Relaxed structures from a DFT study of EtSH adsorbed on hydroxylated bixbyite In2O3(111), with 3.4 bridging OH per nm²

They can include metastable forms and reference structures, such as a clean host or a free molecule. Learned potentials proposed many of the starting structures, and made any amorphous part.

A slab (C2H18In48O78S), relaxed in r2SCAN+rVV10 with the first 49 atoms held:
147
Lattice="14.3236 0 0 -7.1618 12.4046 0 0 0 32" pbc="T T F"
H 4.276 0.312 5.001
H 11.913 3.546 5
H 5.291 8.563 5
H 0.086 6.326 5.257
H -1.729 9.163 5.256
H 1.632 9.319 5.257
O 4.125 0.157 5.938
O 12.12 3.493 5.937
O 5.232 8.755 5.94
O -0.043 6.332 6.211
O 1.694 9.202 6.211
O -1.659 9.272 6.21
O 3.449 5.996 6.622
O -3.696 6.417 6.621
O 0.241 12.394 6.621
O 8.838 3.029 6.812
O 5.363 3.233 6.812
O 7.277 6.14 6.812
O 10.528 0.131 6.859
O 2.008 3.218 6.858
O 8.942 9.053 6.859
In -1.904 5.331 7.169
In 3.492 8.091 7.17
In -1.595 11.385 7.169
In 3.666 1.933 7.328
In 7.031 1.986 7.265
In 10.812 2.209 7.328
In 9.084 5.096 7.264
In 5.364 5.319 7.264
In 7 8.26 7.328
In -0.003 8.269 7.389
In 1.7 5.216 7.525
In -3.497 8.32 7.525
In 1.79 11.269 7.525
In 0.347 2.245 7.673
In -5.394 10.978 7.673
In 5.04 11.583 7.672
O 1.87 0.644 7.817
O 12.826 1.298 7.816
O 6.782 10.46 7.818
O -0.257 4.351 8.133
O 3.517 10.007 8.134
O -3.268 10.448 8.133
O 5.279 0.783 8.196
O 11.002 4.181 8.196
O 5.197 7.437 8.195
O -1.653 7.294 8.305
O 1.667 7.327 8.305
O -0.021 10.185 8.306
O 7.333 2.251 9.324
O 5.466 4.935 9.321
O 8.731 5.192 9.34
O 10.548 1.833 9.549
O 3.473 2.358 9.519
O 7.455 8.209 9.524
O 1.938 4.893 9.687
O -3.909 8.271 9.686
O 1.963 11.643 9.713
O 0.299 2.03 9.841
O -5.558 11.141 9.842
O 5.251 11.646 9.851
In 12.552 1.349 10.143
In 2.055 0.872 10.158
In 5.383 1.328 10.176
In 10.503 4.036 10.208
In 5.577 7.069 10.202
In 6.886 10.185 10.159
In 0.006 4.154 10.31
In -3.579 10.331 10.309
In 3.561 10.314 10.345
In 7.168 4.123 10.366
In 3.817 4.239 10.449
In 8.764 1.183 10.508
In 1.793 6.945 10.475
In 8.908 6.979 10.465
In -2.059 7.39 10.456
In 0.272 10.471 10.458
O -0.293 6.257 10.777
O 1.892 9.026 10.848
O -1.616 9.527 10.761
O -1.924 3.387 10.935
O 5.203 9.041 10.934
O -3.267 12.393 10.944
O 6.854 0.1 11.039
O 10.843 5.915 11.136
O 3.781 6.406 11.098
O 5.606 3.046 11.385
O 8.894 3.257 11.39
O 7.005 6.02 11.378
O 1.646 0.992 12.299
O 12.698 0.955 12.283
O 7.206 10.474 12.297
O 0.275 3.958 12.487
O 3.329 4.071 12.453
O 9.034 7.465 12.469
O -3.885 10.189 12.474
O 3.61 10.66 12.532
O 9.063 0.74 12.625
O 0.313 10.347 12.695
O 1.515 6.955 12.786
O -1.857 7.624 12.792
In -0.33 6.054 12.966
In -1.767 9.684 12.958
In -1.667 3.081 13.093
In 2.056 9.089 13.116
In 5.386 9.396 13.096
In -3.723 12.343 13.1
In 7.099 0.079 13.152
In -7.133 12.392 13.208
In 3.523 6.05 13.302
In -3.658 6.34 13.329
In 10.959 0.194 13.375
In 1.891 2.947 13.468
In 8.951 2.946 13.465
In 5.203 3.182 13.451
In 7.289 6.285 13.454
In 8.766 9.283 13.46
O 3.868 8.084 13.693
O -1.987 5.067 13.784
O -1.865 11.618 13.791
O 7.021 2.115 13.899
O 8.962 5.03 13.891
O 5.487 5.224 13.901
O 3.663 1.84 14.039
O 10.903 2.275 13.974
O 6.943 8.297 14.05
O 0.032 1.945 14.396
O -5.468 11.411 14.397
O 5.549 11.448 14.361
O 2.204 4.777 14.709
O -4.086 8.12 14.683
H -0.103 1.957 15.349
H 5.494 11.388 15.32
H -5.391 11.539 15.348
O 2.912 12.088 15.414
S 1.242 9.53 15.475
H 2.332 11.254 15.486
H 2.427 4.711 15.642
H -4.127 8.027 15.638
H 9.607 0.403 15.852
H 4.226 9.084 15.965
H 2.345 7.483 16.057
C 2.259 8.45 16.553
C 3.632 9.007 16.878
H 3.556 9.991 17.347
H 1.672 8.308 17.463
H 4.161 8.34 17.564

A slab (C2H18In48O78S), relaxed in r2SCAN+rVV10 with the first 49 atoms held:
147
Lattice="14.3236 0 0 -7.1618 12.4046 0 0 0 32" pbc="T T F"
H 4.276 0.312 5.001
H 11.913 3.546 5
H 5.291 8.563 5
H 0.086 6.326 5.257
H -1.729 9.163 5.256
H 1.632 9.319 5.257
O 4.125 0.157 5.938
O 12.12 3.493 5.937
O 5.232 8.755 5.94
O -0.043 6.332 6.211
O 1.694 9.202 6.211
O -1.659 9.272 6.21
O 3.449 5.996 6.622
O -3.696 6.417 6.621
O 0.241 12.394 6.621
O 8.838 3.029 6.812
O 5.363 3.233 6.812
O 7.277 6.14 6.812
O 10.528 0.131 6.859
O 2.008 3.218 6.858
O 8.942 9.053 6.859
In -1.904 5.331 7.169
In 3.492 8.091 7.17
In -1.595 11.385 7.169
In 3.666 1.933 7.328
In 7.031 1.986 7.265
In 10.812 2.209 7.328
In 9.084 5.096 7.264
In 5.364 5.319 7.264
In 7 8.26 7.328
In -0.003 8.269 7.389
In 1.7 5.216 7.525
In -3.497 8.32 7.525
In 1.79 11.269 7.525
In 0.347 2.245 7.673
In -5.394 10.978 7.673
In 5.04 11.583 7.672
O 1.87 0.644 7.817
O 12.826 1.298 7.816
O 6.782 10.46 7.818
O -0.257 4.351 8.133
O 3.517 10.007 8.134
O -3.268 10.448 8.133
O 5.279 0.783 8.196
O 11.002 4.181 8.196
O 5.197 7.437 8.195
O -1.653 7.294 8.305
O 1.667 7.327 8.305
O -0.021 10.185 8.306
O 7.334 2.25 9.324
O 5.464 4.937 9.322
O 8.731 5.19 9.34
O 10.548 1.832 9.55
O 3.473 2.359 9.518
O 7.453 8.208 9.524
O 1.939 4.895 9.687
O -3.911 8.269 9.685
O 1.963 11.643 9.713
O 0.3 2.03 9.841
O -5.559 11.141 9.842
O 5.251 11.645 9.851
In 12.553 1.349 10.142
In 2.056 0.872 10.155
In 5.383 1.327 10.176
In 10.503 4.035 10.208
In 5.576 7.069 10.203
In 6.886 10.184 10.161
In 0.007 4.155 10.309
In -3.581 10.33 10.307
In 3.562 10.313 10.346
In 7.167 4.122 10.364
In 8.763 1.182 10.511
In 3.817 4.239 10.45
In 1.794 6.947 10.476
In 8.907 6.978 10.464
In -2.06 7.389 10.454
In 0.271 10.47 10.457
O -0.291 6.259 10.778
O -1.618 9.525 10.757
O -1.923 3.388 10.934
O 1.894 9.026 10.851
O 5.202 9.04 10.939
O -3.266 12.392 10.942
O 6.855 0.101 11.042
O 10.844 5.913 11.135
O 3.78 6.41 11.106
O 5.606 3.047 11.384
O 8.893 3.254 11.389
O 7.005 6.019 11.377
O 1.647 0.991 12.296
O 12.7 0.956 12.281
O 7.208 10.471 12.296
O 0.276 3.959 12.485
O 3.329 4.074 12.452
O 9.034 7.464 12.468
O -3.886 10.187 12.47
O 3.612 10.661 12.533
O 9.063 0.735 12.633
O 0.305 10.341 12.686
O 1.513 6.961 12.799
O -1.858 7.624 12.791
In -0.332 6.054 12.964
In -1.772 9.683 12.953
In -1.665 3.083 13.091
In 2.052 9.096 13.121
In 5.382 9.394 13.104
In -3.722 12.341 13.097
In 7.099 0.075 13.156
In -7.129 12.39 13.203
In 3.52 6.054 13.309
In -3.658 6.339 13.328
In 10.966 0.196 13.374
In 5.202 3.184 13.45
In 1.893 2.941 13.463
In 8.95 2.946 13.465
In 7.29 6.283 13.453
In 8.765 9.282 13.457
O 3.859 8.092 13.718
O -1.986 5.068 13.785
O -1.866 11.615 13.791
O 7.019 2.116 13.897
O 8.962 5.03 13.89
O 5.485 5.226 13.9
O 3.666 1.837 14.034
O 10.905 2.28 13.968
O 6.943 8.294 14.048
O 0.032 1.943 14.392
O -5.465 11.411 14.394
O 5.561 11.442 14.355
O 2.21 4.754 14.706
O -4.087 8.12 14.682
H -0.099 1.958 15.346
H 5.505 11.405 15.316
H -5.385 11.54 15.345
O 2.989 12.13 15.444
S 1.247 9.663 15.46
H 2.357 11.327 15.483
H 2.422 4.695 15.642
H -4.131 8.027 15.637
H 9.701 0.472 15.854
H 1.518 6.767 16.03
H 3.278 8.547 16.102
C 2.315 8.691 16.592
C 1.68 7.356 16.935
H 0.715 7.493 17.426
H 2.461 9.295 17.489
H 2.33 6.784 17.606

A slab (C2H18In48O78S), relaxed in r2SCAN+rVV10 with the first 49 atoms held:
147
Lattice="14.3236 0 0 -7.1618 12.4046 0 0 0 32" pbc="T T F"
H 4.276 0.312 5.001
H 11.913 3.546 5
H 5.291 8.563 5
H 0.086 6.326 5.257
H -1.729 9.163 5.256
H 1.632 9.319 5.257
O 4.125 0.157 5.938
O 12.12 3.493 5.937
O 5.232 8.755 5.94
O -0.043 6.332 6.211
O 1.694 9.202 6.211
O -1.659 9.272 6.21
O 3.449 5.996 6.622
O -3.696 6.417 6.621
O 0.241 12.394 6.621
O 8.838 3.029 6.812
O 5.363 3.233 6.812
O 7.277 6.14 6.812
O 10.528 0.131 6.859
O 2.008 3.218 6.858
O 8.942 9.053 6.859
In -1.904 5.331 7.169
In 3.492 8.091 7.17
In -1.595 11.385 7.169
In 3.666 1.933 7.328
In 7.031 1.986 7.265
In 10.812 2.209 7.328
In 9.084 5.096 7.264
In 5.364 5.319 7.264
In 7 8.26 7.328
In -0.003 8.269 7.389
In 1.7 5.216 7.525
In -3.497 8.32 7.525
In 1.79 11.269 7.525
In 0.347 2.245 7.673
In -5.394 10.978 7.673
In 5.04 11.583 7.672
O 1.87 0.644 7.817
O 12.826 1.298 7.816
O 6.782 10.46 7.818
O -0.257 4.351 8.133
O 3.517 10.007 8.134
O -3.268 10.448 8.133
O 5.279 0.783 8.196
O 11.002 4.181 8.196
O 5.197 7.437 8.195
O -1.653 7.294 8.305
O 1.667 7.327 8.305
O -0.021 10.185 8.306
O 7.291 2.248 9.338
O 5.44 4.932 9.326
O 8.699 5.202 9.321
O 10.54 1.839 9.521
O 3.473 2.349 9.543
O 7.462 8.215 9.52
O 1.936 4.879 9.71
O -3.896 8.277 9.686
O 1.953 11.647 9.689
O -5.558 11.128 9.841
O 5.263 11.645 9.842
O 0.297 2.03 9.851
In 2.051 0.856 10.142
In 5.403 1.289 10.207
In 12.536 1.345 10.156
In 10.495 4.041 10.203
In 5.608 7.077 10.179
In 6.887 10.185 10.158
In -0.013 4.159 10.348
In -3.571 10.319 10.306
In 3.573 10.335 10.305
In 7.147 4.135 10.368
In 8.749 1.199 10.46
In 3.804 4.219 10.497
In 1.759 6.924 10.465
In 8.921 6.979 10.451
In -2.043 7.373 10.477
In 0.262 10.49 10.455
O 1.896 9.026 10.763
O -1.601 9.527 10.774
O -1.935 3.371 10.928
O -0.285 6.248 10.857
O 5.199 9.036 10.944
O -3.269 12.375 10.933
O 6.858 0.054 11.131
O 10.816 5.929 11.096
O 3.8 6.429 11.052
O 5.542 3.067 11.389
O 8.873 3.325 11.376
O 6.99 6.029 11.383
O 1.637 0.927 12.283
O 12.626 0.923 12.298
O 7.193 10.48 12.299
O 9.107 0.844 12.461
O 0.264 3.937 12.536
O 9.021 7.483 12.456
O -3.88 10.188 12.481
O 3.602 10.671 12.475
O 3.277 4.169 12.585
O 1.613 6.96 12.768
O -1.882 7.611 12.784
O 0.371 10.204 12.78
In 2.116 9.095 12.942
In -1.766 9.66 12.959
In -1.724 3.032 13.094
In -0.326 6.069 13.145
In 5.388 9.45 13.099
In -3.663 12.303 13.089
In 3.667 6.189 13.166
In 7.134 12.383 13.205
In 10.64 6.328 13.312
In 0.153 12.403 13.321
In 1.86 2.818 13.364
In 10.81 0.168 13.459
In 8.957 2.948 13.452
In 5.231 3.177 13.466
In 7.313 6.305 13.45
In 8.763 9.291 13.469
O -2.115 4.992 13.658
O 3.829 8.2 13.792
O -1.782 11.584 13.784
O 7.034 2.123 13.891
O 8.936 5.037 13.895
O 5.481 5.262 13.89
O 3.677 1.815 13.976
O 6.919 8.309 14.04
O 10.868 2.231 14.052
O -0.006 1.868 14.378
O -5.498 11.398 14.396
O 5.451 11.431 14.397
O -4.119 8.113 14.681
O 1.906 11.892 14.699
H 0.466 9.009 15.055
O 2.057 4.074 15.243
H -0.119 1.896 15.333
H 5.524 11.294 15.347
H 2.161 7.146 15.447
H -5.421 11.504 15.35
H 1.273 4.696 15.493
H -4.129 8.016 15.637
H 1.843 12.12 15.631
S -0.036 6.13 15.692
H 2.408 3.672 16.044
C 0.86 8.752 16.045
C 1.305 7.303 16.106
H 1.69 9.431 16.26
H 0.053 8.948 16.754
H 1.63 7.055 17.12

A slab (C2H18In48O78S), relaxed in r2SCAN+rVV10 with the first 49 atoms held:
147
Lattice="14.3236 0 0 -7.1618 12.4046 0 0 0 32" pbc="T T F"
H 4.276 0.312 5.001
H 11.913 3.546 5
H 5.291 8.563 5
H 0.086 6.326 5.257
H -1.729 9.163 5.256
H 1.632 9.319 5.257
O 4.125 0.157 5.938
O 12.12 3.493 5.937
O 5.232 8.755 5.94
O -0.043 6.332 6.211
O 1.694 9.202 6.211
O -1.659 9.272 6.21
O 3.449 5.996 6.622
O -3.696 6.417 6.621
O 0.241 12.394 6.621
O 8.838 3.029 6.812
O 5.363 3.233 6.812
O 7.277 6.14 6.812
O 10.528 0.131 6.859
O 2.008 3.218 6.858
O 8.942 9.053 6.859
In -1.904 5.331 7.169
In 3.492 8.091 7.17
In -1.595 11.385 7.169
In 3.666 1.933 7.328
In 7.031 1.986 7.265
In 10.812 2.209 7.328
In 9.084 5.096 7.264
In 5.364 5.319 7.264
In 7 8.26 7.328
In -0.003 8.269 7.389
In 1.7 5.216 7.525
In -3.497 8.32 7.525
In 1.79 11.269 7.525
In 0.347 2.245 7.673
In -5.394 10.978 7.673
In 5.04 11.583 7.672
O 1.87 0.644 7.817
O 12.826 1.298 7.816
O 6.782 10.46 7.818
O -0.257 4.351 8.133
O 3.517 10.007 8.134
O -3.268 10.448 8.133
O 5.279 0.783 8.196
O 11.002 4.181 8.196
O 5.197 7.437 8.195
O -1.653 7.294 8.305
O 1.667 7.327 8.305
O -0.021 10.185 8.306
O 7.314 2.244 9.329
O 5.446 4.945 9.328
O 8.718 5.211 9.328
O 10.551 1.843 9.526
O 3.479 2.342 9.526
O 7.447 8.213 9.524
O 1.941 4.883 9.691
O -3.908 8.28 9.691
O 1.955 11.647 9.687
O 0.291 2.021 9.848
O -5.558 11.139 9.846
O 5.263 11.646 9.846
In 2.056 0.872 10.173
In 5.415 1.282 10.207
In 12.535 1.345 10.171
In 10.502 4.049 10.207
In 5.56 7.07 10.205
In 6.888 10.183 10.161
In 0 4.138 10.315
In -3.579 10.334 10.312
In 3.569 10.339 10.308
In 7.16 4.132 10.364
In 8.761 1.198 10.468
In 3.817 4.215 10.463
In 1.784 6.926 10.453
In 8.902 6.987 10.461
In -2.059 7.392 10.456
In 0.265 10.49 10.455
O -0.293 6.252 10.777
O 1.887 9.024 10.77
O -1.605 9.529 10.774
O -1.933 3.389 10.948
O 5.19 9.04 10.942
O -3.264 12.384 10.95
O 6.876 0.049 11.135
O 10.837 5.934 11.134
O 3.761 6.426 11.134
O 5.598 3.042 11.377
O 8.887 3.328 11.377
O 6.99 6.031 11.374
O 12.648 0.94 12.308
O 1.648 0.97 12.318
O 7.196 10.466 12.302
O 9.134 0.844 12.471
O 0.27 3.946 12.492
O 3.327 4.072 12.466
O 9.009 7.484 12.468
O -3.876 10.199 12.488
O 3.589 10.667 12.475
O 1.49 6.981 12.813
O -1.867 7.622 12.809
O 0.366 10.204 12.804
In 2.107 9.091 12.948
In -0.349 6.03 12.956
In -1.766 9.688 12.955
In -1.691 3.048 13.113
In 5.355 9.442 13.09
In -3.674 12.342 13.115
In 7.153 12.393 13.216
In 7.331 0.003 13.331
In 3.495 6.053 13.325
In 10.651 6.344 13.33
In 7.288 6.274 13.443
In 10.84 0.169 13.479
In 1.893 2.929 13.468
In 8.966 2.946 13.45
In 5.235 3.165 13.451
In 8.759 9.3 13.458
O -2.007 5.053 13.773
O 3.792 8.15 13.768
O -1.784 11.612 13.776
O 7.052 2.121 13.891
O 8.961 5.044 13.89
O 5.468 5.24 13.901
O 3.677 1.838 14.041
O 10.893 2.265 14.042
O 6.9 8.292 14.056
O 0.028 1.938 14.401
O -5.507 11.39 14.406
O 5.464 11.446 14.364
O 2.187 4.782 14.706
O -4.126 8.122 14.7
O 1.93 11.884 14.701
H 5.605 11.174 15.296
H -0.116 1.928 15.353
H -5.473 11.489 15.364
H 2.402 4.729 15.642
H -4.246 7.989 15.645
H 1.875 12.068 15.644
H 6.574 8.906 15.742
H 5.015 6.929 16.064
H 3.924 9.176 16.114
S 6.179 9.585 16.877
H 3.547 6.909 17.048
C 4.562 7.311 16.981
C 4.512 8.826 16.964
H 5.138 6.942 17.831
H 4.071 9.226 17.878

A slab (C2H18In48O78S), relaxed in r2SCAN+rVV10 with the first 49 atoms held:
147
Lattice="14.3236 0 0 -7.1618 12.4046 0 0 0 32" pbc="T T F"
H 4.276 0.312 5.001
H 11.913 3.546 5
H 5.291 8.563 5
H 0.086 6.326 5.257
H -1.729 9.163 5.256
H 1.632 9.319 5.257
O 4.125 0.157 5.938
O 12.12 3.493 5.937
O 5.232 8.755 5.94
O -0.043 6.332 6.211
O 1.694 9.202 6.211
O -1.659 9.272 6.21
O 3.449 5.996 6.622
O -3.696 6.417 6.621
O 0.241 12.394 6.621
O 8.838 3.029 6.812
O 5.363 3.233 6.812
O 7.277 6.14 6.812
O 10.528 0.131 6.859
O 2.008 3.218 6.858
O 8.942 9.053 6.859
In -1.904 5.331 7.169
In 3.492 8.091 7.17
In -1.595 11.385 7.169
In 3.666 1.933 7.328
In 7.031 1.986 7.265
In 10.812 2.209 7.328
In 9.084 5.096 7.264
In 5.364 5.319 7.264
In 7 8.26 7.328
In -0.003 8.269 7.389
In 1.7 5.216 7.525
In -3.497 8.32 7.525
In 1.79 11.269 7.525
In 0.347 2.245 7.673
In -5.394 10.978 7.673
In 5.04 11.583 7.672
O 1.87 0.644 7.817
O 12.826 1.298 7.816
O 6.782 10.46 7.818
O -0.257 4.351 8.133
O 3.517 10.007 8.134
O -3.268 10.448 8.133
O 5.279 0.783 8.196
O 11.002 4.181 8.196
O 5.197 7.437 8.195
O -1.653 7.294 8.305
O 1.667 7.327 8.305
O -0.021 10.185 8.306
O 7.301 2.257 9.322
O 5.437 4.945 9.328
O 8.702 5.212 9.317
O 10.558 1.841 9.507
O 3.479 2.341 9.527
O 7.445 8.219 9.52
O 1.945 4.878 9.685
O -3.898 8.291 9.7
O 1.949 11.643 9.688
O 0.289 2.018 9.841
O -5.54 11.129 9.859
O 5.263 11.645 9.851
In 2.051 0.869 10.145
In 5.411 1.295 10.202
In 12.537 1.344 10.164
In 10.499 4.048 10.199
In 5.557 7.074 10.206
In 6.894 10.183 10.175
In 0 4.134 10.305
In -3.552 10.325 10.346
In 3.567 10.338 10.317
In 8.765 1.211 10.421
In 7.152 4.144 10.367
In 3.812 4.221 10.466
In 1.777 6.927 10.454
In 8.899 6.986 10.451
In -2.063 7.381 10.465
In 0.249 10.494 10.465
O -0.286 6.234 10.751
O 1.878 9.032 10.782
O -1.936 3.378 10.945
O 5.191 9.043 10.948
O -1.6 9.54 10.852
O -3.266 12.389 10.958
O 6.881 0.075 11.134
O 10.809 5.918 11.112
O 3.755 6.431 11.134
O 5.591 3.045 11.378
O 8.881 3.324 11.355
O 6.979 6.034 11.376
O 12.652 0.939 12.31
O 1.614 0.996 12.288
O 7.202 10.481 12.318
O 9.219 0.866 12.404
O 9.003 7.504 12.438
O 0.265 3.939 12.481
O 3.323 4.078 12.47
O 3.604 10.66 12.502
O -3.802 10.235 12.586
O -1.893 7.533 12.706
O 1.467 6.989 12.801
O 0.371 10.277 12.804
In -0.363 6.011 12.941
In 2.091 9.091 12.956
In -1.693 3.05 13.11
In 5.357 9.403 13.109
In -1.723 9.587 13.099
In -3.775 12.38 13.069
In 7.149 12.397 13.213
In 7.459 0.065 13.262
In 3.494 6.06 13.328
In 10.636 6.334 13.323
In 8.997 2.979 13.431
In 5.24 3.163 13.448
In 10.873 0.179 13.463
In 1.881 2.956 13.473
In 7.279 6.297 13.45
In 8.772 9.278 13.496
O -2.013 5.029 13.779
O 3.767 8.143 13.779
O -1.75 11.885 13.766
O 7.092 2.135 13.865
O 8.947 5.048 13.855
O 5.465 5.231 13.892
O 3.653 1.842 14.036
O 6.899 8.303 14.036
O 10.9 2.264 14.057
O 0.033 1.937 14.404
O -5.505 11.426 14.412
O 5.47 11.458 14.409
O 2.157 4.804 14.698
O -4.286 7.958 14.728
H -1.749 11.619 14.707
O 1.951 11.959 14.713
H 0.324 8.015 15.173
H -3.594 8.263 15.333
H -0.113 1.952 15.356
H 5.53 11.331 15.362
H -5.436 11.553 15.365
H 0.825 9.689 15.501
H 2.325 4.781 15.644
S -1.575 9.455 15.626
H 1.876 12.311 15.605
C 0.16 8.881 15.823
C 0.441 8.502 17.266
H 1.478 8.173 17.373
H -0.216 7.695 17.59
H 0.28 9.355 17.927

A slab (C2H18In48O78S), relaxed in r2SCAN+rVV10 with the first 49 atoms held:
147
Lattice="14.3236 0 0 -7.1618 12.4046 0 0 0 32" pbc="T T F"
H 4.276 0.312 5.001
H 11.913 3.546 5
H 5.291 8.563 5
H 0.086 6.326 5.257
H -1.729 9.163 5.256
H 1.632 9.319 5.257
O 4.125 0.157 5.938
O 12.12 3.493 5.937
O 5.232 8.755 5.94
O -0.043 6.332 6.211
O 1.694 9.202 6.211
O -1.659 9.272 6.21
O 3.449 5.996 6.622
O -3.696 6.417 6.621
O 0.241 12.394 6.621
O 8.838 3.029 6.812
O 5.363 3.233 6.812
O 7.277 6.14 6.812
O 10.528 0.131 6.859
O 2.008 3.218 6.858
O 8.942 9.053 6.859
In -1.904 5.331 7.169
In 3.492 8.091 7.17
In -1.595 11.385 7.169
In 3.666 1.933 7.328
In 7.031 1.986 7.265
In 10.812 2.209 7.328
In 9.084 5.096 7.264
In 5.364 5.319 7.264
In 7 8.26 7.328
In -0.003 8.269 7.389
In 1.7 5.216 7.525
In -3.497 8.32 7.525
In 1.79 11.269 7.525
In 0.347 2.245 7.673
In -5.394 10.978 7.673
In 5.04 11.583 7.672
O 1.87 0.644 7.817
O 12.826 1.298 7.816
O 6.782 10.46 7.818
O -0.257 4.351 8.133
O 3.517 10.007 8.134
O -3.268 10.448 8.133
O 5.279 0.783 8.196
O 11.002 4.181 8.196
O 5.197 7.437 8.195
O -1.653 7.294 8.305
O 1.667 7.327 8.305
O -0.021 10.185 8.306
O 7.315 2.239 9.329
O 5.451 4.939 9.323
O 8.709 5.202 9.323
O 10.551 1.841 9.525
O 3.481 2.34 9.523
O 7.447 8.217 9.522
O 1.933 4.882 9.694
O -3.907 8.281 9.69
O 1.962 11.646 9.689
O -5.561 11.141 9.849
O 5.264 11.647 9.848
O 0.293 2.03 9.853
In 2.055 0.875 10.167
In 5.417 1.276 10.206
In 12.54 1.345 10.162
In 10.498 4.041 10.201
In 5.562 7.069 10.202
In 6.887 10.184 10.168
In -0.005 4.153 10.334
In -3.583 10.331 10.309
In 3.576 10.335 10.313
In 7.158 4.128 10.365
In 8.898 6.984 10.448
In 8.76 1.195 10.464
In 3.817 4.216 10.451
In 1.776 6.922 10.466
In -2.058 7.386 10.46
In 0.273 10.485 10.451
O -0.303 6.25 10.813
O 1.894 9.029 10.77
O -1.603 9.536 10.762
O -1.933 3.381 10.941
O 5.196 9.037 10.949
O -3.267 12.382 10.949
O 6.875 0.04 11.136
O 10.82 5.928 11.108
O 3.771 6.416 11.119
O 5.602 3.034 11.374
O 8.887 3.326 11.38
O 6.99 6.028 11.372
O 12.645 0.938 12.312
O 1.649 0.979 12.312
O 7.185 10.48 12.315
O 3.325 4.06 12.45
O 9.13 0.841 12.466
O 0.253 3.963 12.535
O 9.005 7.487 12.453
O -3.883 10.197 12.491
O 3.61 10.66 12.492
O 1.52 6.968 12.765
O -1.907 7.631 12.785
O 0.37 10.191 12.813
In -1.766 9.696 12.928
In -0.354 6.063 13.043
In 2.117 9.076 12.951
In -1.708 3.043 13.097
In 5.366 9.409 13.111
In -3.675 12.342 13.11
In 7.16 12.402 13.209
In 3.502 6.048 13.31
In 10.619 6.333 13.288
In 0.168 12.402 13.328
In 5.233 3.157 13.443
In 7.266 6.283 13.444
In 10.832 0.168 13.467
In 1.894 2.931 13.459
In 8.959 2.946 13.452
In 8.755 9.291 13.462
O -2.077 5.028 13.726
O 3.797 8.137 13.775
O -1.785 11.61 13.774
O 7.049 2.112 13.895
O 8.936 5.045 13.898
O 5.462 5.226 13.893
O 3.674 1.834 14.047
O 10.885 2.254 14.056
O 6.918 8.297 14.053
O 0.034 1.921 14.413
O -5.496 11.4 14.404
O 5.465 11.457 14.405
O 2.235 4.766 14.73
O -4.111 8.095 14.735
O 1.924 11.894 14.702
H -0.104 1.9 15.366
H -1.385 7.773 15.432
H 5.528 11.328 15.357
H -5.415 11.516 15.356
H 2.608 4.647 15.609
H -4.442 7.846 15.605
H 1.859 12.073 15.644
S -0.291 7.03 15.702
H -1.99 5.379 15.993
H 0.186 4.174 16.095
C -1.191 5.736 16.643
C -0.245 4.608 16.999
H -0.795 3.836 17.541
H -1.6 6.214 17.533
H 0.577 4.951 17.631
